Relaxed surfaces of ScZr2PtRh2In3 (Amm2)

Miller indices refer to the conventional cell with roughly a = 3.4 Å, b = 12.9 Å, c = 7.5 Å. A slab's termination, or an adsorbate's site, needn't be the most stable one. Unless it was free, the lattice is the bulk crystal's, which may come from another functional.

A (102) slab (15 In, 5 Pt, 10 Rh, 5 Sc and 10 Zr atoms), relaxed in LDA with the first 13 atoms held:
45
Lattice="8.2027 0 0 2.0217 7.9497 0 0 0 26.2385" pbc="T T F"
Rh 2.712 0.123 11.214
Rh 9.436 5.352 11.214
Pt 5.4 3.604 12.516
In 7.038 1.498 12.654
In 2.819 4.074 13.032
In 5.581 6.222 13.032
Sc 2.639 7.155 13.009
Zr 4.001 1.193 13.475
Zr 8.082 4.366 13.475
Rh 1.3 1.94 13.722
Rh 8.024 7.168 13.722
Pt 3.988 5.421 15.024
In 5.626 3.315 15.162
In 3.71 5.778 7.475
Pt 2.11 7.836 7.665
In 5.635 0.27 7.783
In 8.574 2.555 7.783
Sc 5.482 3.499 8.144
Zr 2.704 0.563 8.615
Zr 9.013 5.468 8.615
Rh 2.705 3.547 8.769
Rh 6.121 6.202 8.769
Pt 6.816 1.784 9.845
In 2.248 7.659 10.258
In 4.261 2.232 10.545
In 7.011 4.37 10.545
Sc 4.069 5.317 10.51
Zr 1.293 2.564 10.94
Zr 7.421 7.329 10.94
In 2.11 0.078 15.513
In 9.628 5.924 15.513
Sc 7.406 1.024 15.609
Zr 2.555 3.017 15.961
Zr 6.671 6.217 15.961
Rh 4.581 1.055 16.294
Rh 8.073 3.77 16.294
Pt 2.511 7.32 17.596
Sc 5.887 2.978 17.94
In 4.121 5.249 17.908
Zr 3.177 0.192 18.261
In 0.544 1.925 18.35
Zr 9.255 4.918 18.261
In 8.225 7.897 18.35
Rh 3.067 2.826 18.392
Rh 6.729 5.674 18.392

A (131) slab (15 In, 5 Pt, 10 Rh, 5 Sc and 10 Zr atoms), relaxed in LDA with the first 13 atoms held:
45
Lattice="8.164 0 0 -1.9537 7.9667 0 0 0 26.3739" pbc="T T F"
In 5.971 7.699 11.198
Pt 1.463 1.79 11.33
Rh 2.108 6.17 12.529
Rh 5.48 3.609 12.597
Sc 5.498 0.712 12.834
Zr -0.621 5.509 12.819
In -0.239 2.576 13.236
In 2.625 0.389 13.285
Zr 2.752 3.547 13.316
In 4.552 5.897 13.713
Pt -1.91 7.955 13.845
Rh 0.689 4.368 15.044
Rh 4.062 1.807 15.112
Rh 6.757 1.872 7.934
In 5.376 4.186 7.945
In 2.828 6.179 7.889
Rh 0.312 7.151 7.919
Zr 4.283 1.214 8.04
Sc 0.212 4.509 8.011
In 1.23 1.628 8.398
Zr 5.678 7.257 8.42
Pt 2.882 3.648 8.756
Rh 5.505 0.029 9.986
Rh -1.272 5.413 10.008
Sc 6.887 2.555 10.324
Zr 0.832 7.31 10.333
In 1.188 4.367 10.75
Zr 4.148 5.341 10.716
In 4.013 2.228 10.798
Zr 6.124 3.711 15.346
Sc 2.125 6.889 15.376
In 6.481 0.755 15.736
Zr 1.311 1.722 15.825
In -0.772 6.519 15.789
In 3.145 4.128 16.118
Pt 4.824 6.15 16.465
Rh 7.475 2.533 17.527
Rh 2.583 0.037 17.565
Zr 4.509 1.88 17.698
Sc 0.721 4.874 17.731
Zr 6.107 7.911 18.17
In 5.955 4.629 18.512
In 3.03 6.928 18.486
Pt 3.3 4.235 18.714
In 1.668 2.215 18.954

A (120) slab (12 In, 4 Pt, 8 Rh, 4 Sc and 8 Zr atoms), relaxed in LDA with the first 14 atoms held:
36
Lattice="7.4207 0 0 3.7104 7.3156 0 0 0 26.7471" pbc="T T F"
In 6.377 0.757 11.327
Rh 3.688 1.171 11.544
Pt 3.759 5.732 12.019
Sc 8.198 5.732 12.019
Rh 7.398 2.978 12.494
In 2.666 3.392 12.712
Zr 1.466 0.705 13.222
In 5.818 4.94 13.525
Zr 5.176 1.861 13.829
In 10.087 6.489 14.339
Rh 7.398 6.903 14.557
Pt 3.759 4.149 15.032
Sc 8.198 4.149 15.032
Rh 7.398 1.395 15.507
In 2.122 1.014 7.627
Zr 5.212 5.053 8.093
In 6.543 2.368 8.192
Rh 3.918 2.729 8.692
Pt 3.707 7.289 8.889
Sc 4.58 0.138 9.108
In 2.533 4.949 9.406
Rh 7.265 4.622 9.618
Zr 1.402 2.388 10.268
In 5.762 6.64 10.535
Zr 5.145 3.473 10.86
In 2.7 1.811 15.715
Zr 5.173 6.393 16.156
In 5.765 3.238 16.534
Zr 5.157 0.227 16.864
Rh 7.253 5.272 17.451
In 2.508 4.841 17.569
Sc 8.242 2.384 17.899
Pt 3.747 2.516 18.141
Rh 3.917 7.052 18.225
In 2.807 0.201 18.877
Zr 5.157 4.83 18.913

A (010) slab (12 In, 4 Pt, 8 Rh, 4 Sc and 8 Zr atoms), relaxed in LDA:
36
Lattice="3.4035 0 0 0 14.8414 0 0 0 27.9513" pbc="T T F"
In 1.702 9.681 7.237
Pt 0 7.712 7.735
Sc 0 11.955 7.996
In 1.702 6.109 9.004
In 1.702 14.069 9.116
Rh 1.702 11.196 9.71
Rh 1.702 3.597 9.899
Zr 0 8.73 10.068
Zr 0 1.483 10.231
Zr 0 5.101 11.377
Zr 0 12.627 11.387
Rh 1.702 7.339 11.651
Rh 1.702 14.792 11.777
In 1.702 10.056 12.189
In 1.702 2.61 12.347
Sc 0 0.677 13.976
Pt 0 3.808 13.976
In 1.702 5.856 13.976
Sc 0 8.205 13.976
Pt 0 11.117 13.976
In 1.702 13.168 13.976
In 1.702 2.61 15.605
In 1.702 10.056 15.763
Rh 1.702 14.792 16.175
Rh 1.702 7.339 16.301
Zr 0 5.101 16.574
Zr 0 12.627 16.564
Zr 0 1.483 17.72
Zr 0 8.73 17.883
Rh 1.702 3.597 18.052
Rh 1.702 11.196 18.241
In 1.702 14.069 18.835
In 1.702 6.109 18.947
Sc 0 11.955 19.955
Pt 0 7.712 20.216
In 1.702 9.681 20.715

A (111) slab (12 In, 4 Pt, 8 Rh, 4 Sc and 8 Zr atoms), relaxed in LDA with the first 14 atoms held:
36
Lattice="7.4633 0 0 3.6892 7.2829 0 0 0 26.7434" pbc="T T F"
In 2.641 4.871 11.38
Rh 7.396 4.633 11.506
Zr 4.492 0.011 12.024
Pt 11.128 7.246 12.05
Rh 3.779 2.684 12.536
In 6.465 2.365 12.705
Zr 5.203 5.022 13.225
In 2.037 0.827 13.518
Sc 8.921 3.84 13.85
In 10.105 6.462 14.389
Rh 7.396 6.224 14.515
Zr 4.492 1.602 15.033
Pt 7.439 1.553 15.059
Rh 3.779 4.275 15.545
In 5.787 4.747 7.607
Sc 1.519 0.623 8.095
In 2.779 3.295 8.285
Rh 7.592 3.127 8.748
Pt 3.655 5.701 8.935
Zr 8.26 5.62 9.159
In 6.334 0.811 9.392
Rh 3.647 1.042 9.641
Zr 5.161 3.351 10.28
In 5.684 6.431 10.553
Sc 1.412 2.217 10.876
In 6.514 3.963 15.71
Zr 5.202 6.66 16.167
In 1.994 2.52 16.514
Sc 8.945 5.462 16.904
Rh 3.59 0.584 17.468
In 6.278 0.858 17.603
Zr 4.552 3.348 17.86
Pt 7.458 3.202 18.17
Rh 3.97 5.975 18.254
Zr 1.487 0.949 18.931
In 6.58 5.558 18.858
